Relaxed crystal structures

NaPd5Si2 (Immm), relaxed in r2SCAN:
{"group": "Immm", "cell": {"a": 3.763, "b": 6.886, "c": 10.178}, "sites": [["Na", "2a", 0, 0, 0], ["Pd", "2d", 0.5, 0, 0.5], ["Pd", "8l", 0, 0.2029, 0.3491], ["Si", "4j", 0.5, 0, 0.2667]]}

NaPd5Si2 (I4/mmm), relaxed in r2SCAN:
{"group": "I4/mmm", "cell": {"a": 4.125, "c": 13.967}, "sites": [["Na", "2a", 0, 0, 0], ["Pd", "2b", 0, 0, 0.5], ["Pd", "8g", 0, 0.5, 0.1484], ["Si", "4e", 0, 0, 0.2525]]}

Y3Ni2Si2 (Pbcm), no spin, relaxed in r2SCAN:
{"group": "Pbcm", "cell": {"a": 5.538, "b": 7.72, "c": 12.425}, "sites": [["Y", "8e", 0.1317, 0.3915, 0.1026], ["Y", "4d", 0.6336, 0.2486, 0.25], ["Ni", "8e", 0.3831, 0.0331, 0.088], ["Si", "4c", 0.6333, 0.25, 0], ["Si", "4d", 0.1611, 0.097, 0.25]]}
